Relaxed structures: Fm-3m Pd(100) on Fd-3m La2Sn2O7(100)

8 cells of Pd(100) on 1 of La2Sn2O7(100), with [010] along [011]; the film is strained by −2.9% and −2.9% in the plane and +4.2% along its normal. The learned potential PET-MAD placed the film on the substrate, for up to three pairs of terminations. DFT then relaxed up to 6 Å on each side of the interface, with the rest of the substrate held and the rest of the film rigid, and the same atoms of each slab alone.

The interface (14 La, 49 O, 48 Pd and 14 Sn atoms), relaxed in r2SCAN+rVV10:
125
Lattice="7.5693 0 0 0 7.5693 0 0 0 44.8" pbc="T T F"
Sn 3.788 1.858 7.257
La 7.564 5.153 7.286
O 3.788 7.557 7.817
O 7.568 7.235 8.047
O 2.194 2.33 8.296
O 5.38 2.328 8.3
O 1.998 5.298 8.34
O 5.567 5.295 8.341
O 0 3.703 9.085
La 1.86 7.494 9.383
La 5.706 7.495 9.388
Sn 1.9 3.805 9.727
Sn 5.671 3.805 9.73
O 3.785 3.799 10.532
O 3.782 7.556 10.851
O 1.6 2.229 11.021
O 5.968 2.231 11.022
O 5.979 5.352 11.049
O 1.589 5.351 11.052
O 7.565 0.002 11.41
La 3.782 1.855 12.247
Sn -0.001 1.875 12.282
Sn 0 5.702 12.305
La 3.783 5.716 12.271
O 0 3.785 13.168
O 1.554 1.554 13.646
O 6.015 1.554 13.646
O 3.785 3.785 13.646
O 1.554 6.015 13.646
O 6.015 6.015 13.646
O 3.785 0 14.124
Sn 1.892 0 14.984
Sn 5.677 0 14.984
La 1.892 3.785 14.984
La 5.677 3.785 14.984
O 0 0 15.844
O 2.23 1.554 16.322
O 5.339 1.554 16.322
O 0 3.785 16.322
O 2.23 6.015 16.322
O 5.339 6.015 16.322
O 3.785 3.785 16.8
La 0 1.892 17.66
Sn 3.785 1.892 17.66
La 0 5.677 17.66
Sn 3.785 5.677 17.66
O 3.785 0 18.52
O 0 0 18.998
O 2.23 2.23 18.998
O 5.339 2.23 18.998
O 2.23 5.339 18.998
O 5.339 5.339 18.998
O 0 3.785 19.476
La 1.953 0 20.334
La 5.617 0 20.319
Sn 1.914 3.785 20.339
Sn 5.648 3.785 20.316
O 3.785 3.785 21.323
O 1.615 2.156 21.592
O 5.953 2.187 21.586
O 1.615 5.413 21.592
O 5.953 5.383 21.586
O 3.802 0 21.974
O 7.543 0 22.007
Sn 7.559 1.856 22.8
Sn 7.56 5.714 22.8
La 3.837 1.943 23.235
La 3.838 5.627 23.234
O 0.155 3.785 23.318
O 1.47 1.55 24.23
O 6.063 1.769 24.242
O 6.064 5.8 24.243
O 1.472 6.02 24.229
O 4.059 3.785 25.039
O 3.627 0.002 25.189
La 6.517 3.784 25.207
Sn 1.589 0 25.419
Pd 3.758 3.788 27.017
Pd 3.99 0.002 27.172
Pd 1.991 1.85 27.428
Pd 1.99 5.725 27.429
Pd 0.018 0.003 27.487
Pd 5.759 1.931 27.456
Pd 5.76 5.644 27.453
Pd 0.178 3.787 27.68
Pd 3.881 1.884 29.404
Pd 3.881 5.691 29.403
Pd 2.018 0.003 29.453
Pd 5.728 0.003 29.457
Pd 0.099 1.874 29.531
Pd 2.09 3.787 29.474
Pd 5.711 3.788 29.478
Pd 0.098 5.702 29.53
Pd 0.095 0.003 31.527
Pd 3.872 0.003 31.513
Pd 2.005 1.887 31.507
Pd 5.751 1.895 31.506
Pd 0.1 3.788 31.516
Pd 3.875 3.788 31.518
Pd 2.005 5.688 31.507
Pd 5.751 5.68 31.505
Pd 1.985 0.002 33.553
Pd 5.77 0.002 33.553
Pd 0.093 1.895 33.553
Pd 3.877 1.895 33.553
Pd 1.985 3.787 33.553
Pd 5.77 3.787 33.553
Pd 0.093 5.679 33.553
Pd 3.877 5.679 33.553
Pd 1.981 1.889 35.573
Pd 5.765 1.889 35.573
Pd 0.088 3.781 35.573
Pd 3.873 3.781 35.573
Pd 1.981 5.673 35.573
Pd 5.765 5.673 35.573
Pd 0.088 7.566 35.573
Pd 3.873 7.566 35.573
Pd 0.087 1.889 37.585
Pd 3.872 1.889 37.585
Pd 1.98 3.781 37.585
Pd 5.764 3.781 37.585
Pd 0.087 5.674 37.585
Pd 3.872 5.674 37.585
Pd 1.98 7.566 37.585
Pd 5.764 7.566 37.585

The slab of Fd-3m La2Sn2O7(100) alone (14 La, 49 O and 14 Sn atoms), relaxed in r2SCAN+rVV10:
77
Lattice="7.5693 0 0 0 7.5693 0 0 0 32" pbc="T T F"
Sn 3.788 1.858 6.959
La 7.564 5.153 6.988
O 3.788 7.557 7.519
O 7.568 7.235 7.749
O 2.194 2.33 7.997
O 5.38 2.328 8.002
O 1.998 5.298 8.042
O 5.567 5.295 8.043
O 0 3.703 8.787
La 1.86 7.494 9.084
La 5.706 7.495 9.09
Sn 1.9 3.805 9.429
Sn 5.671 3.805 9.431
O 3.785 3.799 10.234
O 3.782 7.556 10.553
O 1.6 2.229 10.722
O 5.968 2.231 10.724
O 1.589 5.351 10.753
O 5.979 5.352 10.751
O 7.565 0.002 11.112
La 3.782 1.855 11.949
Sn -0.001 1.875 11.984
Sn 0 5.702 12.006
La 3.783 5.716 11.973
O 0 3.785 12.869
O 1.554 1.554 13.347
O 6.015 1.554 13.347
O 3.785 3.785 13.347
O 1.554 6.015 13.347
O 6.015 6.015 13.347
O 3.785 0 13.825
Sn 1.892 0 14.685
Sn 5.677 0 14.685
La 1.892 3.785 14.685
La 5.677 3.785 14.685
O 0 0 15.546
O 2.23 1.554 16.024
O 5.339 1.554 16.024
O 0 3.785 16.024
O 2.23 6.015 16.024
O 5.339 6.015 16.024
O 3.785 3.785 16.502
La 0 1.892 17.362
Sn 3.785 1.892 17.362
La 0 5.677 17.362
Sn 3.785 5.677 17.362
O 3.785 0 18.222
O 0 0 18.7
O 2.23 2.23 18.7
O 5.339 2.23 18.7
O 2.23 5.339 18.7
O 5.339 5.339 18.7
O 0 3.785 19.178
La 5.556 0 19.918
Sn 5.683 3.785 20.017
La 1.934 0 20.082
Sn 1.913 3.785 20.058
O 3.827 3.785 20.916
O 6.065 2.099 21.243
O 6.065 5.471 21.243
O 3.809 0 21.388
O 1.555 2.209 21.388
O 1.556 5.36 21.388
O 0.574 0 22.486
Sn 7.518 1.94 22.655
Sn 7.518 5.63 22.655
La 3.901 1.936 22.871
La 3.901 5.633 22.871
O 7.492 3.785 23.225
O 5.972 1.747 23.974
O 5.971 5.822 23.973
O 3.414 0 24.216
O 4.125 3.785 24.248
Sn 1.504 0 24.493
O 1.131 1.872 24.497
O 1.13 5.697 24.498
La 6.156 3.785 25.079

The strained slab of Fm-3m Pd(100) alone (48 Pd atoms), relaxed in r2SCAN+rVV10:
48
Lattice="7.5693 0 0 0 7.5693 0 0 0 24" pbc="T T F"
Pd 0.09 0.005 6.896
Pd 3.877 0.005 6.898
Pd 1.984 1.895 6.897
Pd 5.768 1.898 6.897
Pd 0.093 3.789 6.896
Pd 3.874 3.789 6.897
Pd 1.984 5.683 6.897
Pd 5.768 5.68 6.897
Pd 1.983 0.005 8.923
Pd 5.768 0.005 8.922
Pd 0.091 1.897 8.922
Pd 3.876 1.897 8.923
Pd 1.983 3.789 8.923
Pd 5.769 3.789 8.922
Pd 0.091 5.682 8.922
Pd 3.876 5.681 8.924
Pd 0.09 0.005 10.97
Pd 3.876 0.004 10.97
Pd 1.983 1.896 10.97
Pd 5.768 1.897 10.97
Pd 0.091 3.789 10.97
Pd 3.875 3.789 10.97
Pd 1.983 5.682 10.97
Pd 5.768 5.681 10.97
Pd 1.983 0.004 13.005
Pd 5.768 0.004 13.005
Pd 0.091 1.896 13.005
Pd 3.875 1.896 13.005
Pd 1.983 3.789 13.005
Pd 5.768 3.789 13.005
Pd 0.091 5.681 13.005
Pd 3.875 5.681 13.005
Pd 1.978 1.89 15.025
Pd 5.763 1.89 15.025
Pd 0.086 3.783 15.025
Pd 3.871 3.783 15.025
Pd 1.978 5.675 15.025
Pd 5.763 5.675 15.025
Pd 0.086 7.567 15.025
Pd 3.871 7.567 15.025
Pd 0.085 1.891 17.037
Pd 3.87 1.891 17.037
Pd 1.978 3.783 17.037
Pd 5.762 3.783 17.037
Pd 0.085 5.675 17.037
Pd 3.87 5.675 17.037
Pd 1.978 7.568 17.037
Pd 5.762 7.568 17.037

The interface (14 La, 49 O, 48 Pd and 14 Sn atoms), relaxed in r2SCAN+rVV10:
125
Lattice="7.5693 0 0 0 7.5693 0 0 0 46.08" pbc="T T F"
O 2.371 5.312 6.97
La 0.355 5.143 8.185
Sn 3.703 5.51 8.354
O 5.357 4.564 8.936
O 4.165 7.289 9.041
O 0.045 7.038 9.214
O 2.5 2.347 9.549
O 2.227 5.332 9.676
O 0.009 3.722 10.043
La 2.046 0.318 10.343
La 5.886 7.566 10.672
Sn 1.935 3.702 10.879
Sn 5.741 3.844 10.85
O 3.889 3.81 11.673
O 6.057 2.164 11.931
O 3.84 0.027 11.962
O 6.036 5.465 11.975
O 1.599 2.163 12.163
O 1.573 5.165 12.245
O 0.005 0 12.576
La 3.775 1.84 13.412
Sn 0.015 1.865 13.431
Sn 0.011 5.699 13.425
La 3.709 5.725 13.36
O 0 3.785 14.266
O 1.554 1.554 14.744
O 6.015 1.554 14.744
O 3.785 3.785 14.744
O 1.554 6.015 14.744
O 6.015 6.015 14.744
O 3.785 0 15.222
Sn 1.892 0 16.082
Sn 5.677 0 16.082
La 1.892 3.785 16.082
La 5.677 3.785 16.082
O 0 0 16.942
O 2.23 1.554 17.42
O 5.339 1.554 17.42
O 0 3.785 17.42
O 2.23 6.015 17.42
O 5.339 6.015 17.42
O 3.785 3.785 17.898
La 0 1.892 18.758
Sn 3.785 1.892 18.758
La 0 5.677 18.758
Sn 3.785 5.677 18.758
O 3.785 0 19.618
O 0 0 20.096
O 2.23 2.23 20.096
O 5.339 2.23 20.096
O 2.23 5.339 20.096
O 5.339 5.339 20.096
O 0 3.785 20.574
La 1.944 0.058 21.42
Sn 1.916 3.768 21.406
Sn 5.657 3.763 21.426
La 5.628 0.091 21.465
O 3.781 3.794 22.232
O 1.606 2.213 22.709
O 6.113 2.235 22.738
O 5.894 5.347 22.804
O 1.607 5.363 22.816
O 3.766 0.01 22.857
O 7.544 7.528 23.145
Sn 7.519 5.662 23.902
Sn 0.095 1.847 24.035
La 3.739 5.521 24.059
La 3.543 1.72 24.585
O 0.121 3.821 24.712
O 1.492 1.286 25.336
O 6.171 1.562 25.492
O 4.245 3.832 25.516
O 6.8 6.053 25.748
O 4.12 7.151 25.71
La 6.184 3.764 26.478
Sn 5.784 7.561 26.687
O 4.419 1.611 27.59
Pd 3.37 0.541 28.909
Pd 7.224 0.532 28.915
Pd 1.489 2.463 28.961
Pd 3.412 4.332 28.989
Pd 1.526 6.226 28.955
Pd 5.304 6.213 28.979
Pd 5.373 2.463 29.122
Pd 7.228 4.375 29.148
Pd 5.308 0.532 31.05
Pd 1.534 0.555 30.991
Pd 3.396 2.437 31.046
Pd 3.408 6.252 31.002
Pd 7.222 2.431 31.069
Pd 1.557 4.35 31.06
Pd 5.292 4.359 31.072
Pd 7.224 6.265 31.057
Pd 3.423 0.553 33.077
Pd 7.207 0.556 33.093
Pd 1.533 2.442 33.09
Pd 5.313 2.439 33.083
Pd 3.426 4.345 33.088
Pd 7.2 4.347 33.086
Pd 1.534 6.247 33.089
Pd 5.309 6.244 33.093
Pd 1.53 0.557 35.124
Pd 5.315 0.557 35.124
Pd 3.422 2.45 35.124
Pd 7.207 2.45 35.124
Pd 1.53 4.342 35.124
Pd 5.315 4.342 35.124
Pd 3.422 6.234 35.124
Pd 7.207 6.234 35.124
Pd 3.418 0.551 37.144
Pd 7.202 0.551 37.144
Pd 1.526 2.443 37.144
Pd 5.31 2.443 37.144
Pd 3.418 4.336 37.144
Pd 7.202 4.336 37.144
Pd 1.526 6.228 37.144
Pd 5.31 6.228 37.144
Pd 1.524 0.551 39.156
Pd 5.309 0.551 39.156
Pd 3.417 2.444 39.156
Pd 7.202 2.444 39.156
Pd 1.524 4.336 39.156
Pd 5.309 4.336 39.156
Pd 3.417 6.228 39.156
Pd 7.202 6.228 39.156

The interface (14 La, 49 O, 48 Pd and 14 Sn atoms), relaxed in r2SCAN+rVV10:
125
Lattice="7.5693 0 0 0 7.5693 0 0 0 46.08" pbc="T T F"
O 2.099 5.888 6.936
O 5.457 5.877 6.928
La 7.564 5.438 7.774
Sn 3.781 5.92 7.945
O 3.782 0.034 9.128
O 7.566 7.157 9.28
O 2.341 5.162 9.416
O 5.231 5.166 9.416
O 0 3.719 9.868
La 1.871 7.433 10.5
La 5.694 7.432 10.501
Sn 1.823 3.87 10.808
Sn 5.745 3.87 10.805
O 3.784 3.662 11.536
O 1.549 2.185 11.897
O 6.021 2.187 11.897
O 3.783 7.54 12.006
O 1.559 5.381 12.091
O 6.011 5.38 12.09
O 7.566 0.009 12.522
Sn 0 1.873 13.329
La 3.784 1.853 13.304
Sn 0 5.726 13.396
La 3.785 5.713 13.363
O 0 3.785 14.205
O 1.554 1.554 14.683
O 6.015 1.554 14.683
O 3.785 3.785 14.683
O 1.554 6.015 14.683
O 6.015 6.015 14.683
O 3.785 0 15.161
Sn 1.892 0 16.021
Sn 5.677 0 16.021
La 1.892 3.785 16.021
La 5.677 3.785 16.021
O 0 0 16.881
O 2.23 1.554 17.36
O 5.339 1.554 17.36
O 0 3.785 17.36
O 2.23 6.015 17.36
O 5.339 6.015 17.36
O 3.785 3.785 17.838
La 0 1.892 18.698
Sn 3.785 1.892 18.698
La 0 5.677 18.698
Sn 3.785 5.677 18.698
O 3.785 0 19.558
O 0 0 20.036
O 2.23 2.23 20.036
O 5.339 2.23 20.036
O 2.23 5.339 20.036
O 5.339 5.339 20.036
O 0 3.785 20.514
La 5.629 0.003 21.343
Sn 5.626 3.784 21.34
La 1.94 0.006 21.39
Sn 1.92 3.783 21.378
O 3.773 3.785 22.17
O 3.809 0.012 22.695
O 5.975 2.213 22.661
O 5.974 5.359 22.651
O 1.605 2.203 22.784
O 1.626 5.368 22.78
O 0.105 7.565 23.201
Sn 7.505 1.936 23.908
Sn 7.519 5.612 23.878
La 3.859 1.914 24.223
La 3.859 5.707 24.227
O 0.211 3.781 24.72
O 4.481 3.817 25.095
O 4.028 0.048 25.507
O 6.397 1.513 25.501
O 6.407 6.034 25.456
La 6.128 3.778 26.666
Sn 5.649 7.472 26.77
O 4.401 2.371 27.526
O 4.548 5.784 27.458
Pd 3.337 6.833 28.922
Pd 7.258 6.969 28.904
Pd 1.552 1.238 29.028
Pd 5.279 1.244 28.989
Pd 3.351 3.192 29.019
Pd 1.459 5.008 29.064
Pd 7.247 3.1 29.192
Pd 5.412 5.057 29.206
Pd 1.547 6.926 31.038
Pd 3.416 1.224 31.065
Pd 7.235 1.218 31.094
Pd 1.572 3.127 31.112
Pd 5.309 3.12 31.128
Pd 3.419 5.045 31.099
Pd 7.225 5.062 31.141
Pd 5.318 6.985 31.068
Pd 1.546 1.244 33.143
Pd 5.319 1.243 33.136
Pd 3.438 3.146 33.136
Pd 7.21 3.137 33.144
Pd 1.546 5.037 33.142
Pd 5.327 5.05 33.129
Pd 3.432 6.932 33.129
Pd 7.221 6.94 33.142
Pd 3.434 1.253 35.178
Pd 7.218 1.253 35.178
Pd 1.542 3.145 35.178
Pd 5.326 3.145 35.178
Pd 3.434 5.037 35.178
Pd 7.218 5.037 35.178
Pd 1.542 6.93 35.178
Pd 5.326 6.93 35.178
Pd 1.537 1.247 37.199
Pd 5.322 1.247 37.199
Pd 3.429 3.139 37.199
Pd 7.214 3.139 37.199
Pd 1.537 5.031 37.199
Pd 5.322 5.031 37.199
Pd 3.429 6.924 37.199
Pd 7.214 6.924 37.199
Pd 3.428 1.247 39.21
Pd 7.213 1.247 39.21
Pd 1.536 3.139 39.21
Pd 5.321 3.139 39.21
Pd 3.428 5.032 39.21
Pd 7.213 5.032 39.21
Pd 1.536 6.924 39.21
Pd 5.321 6.924 39.21
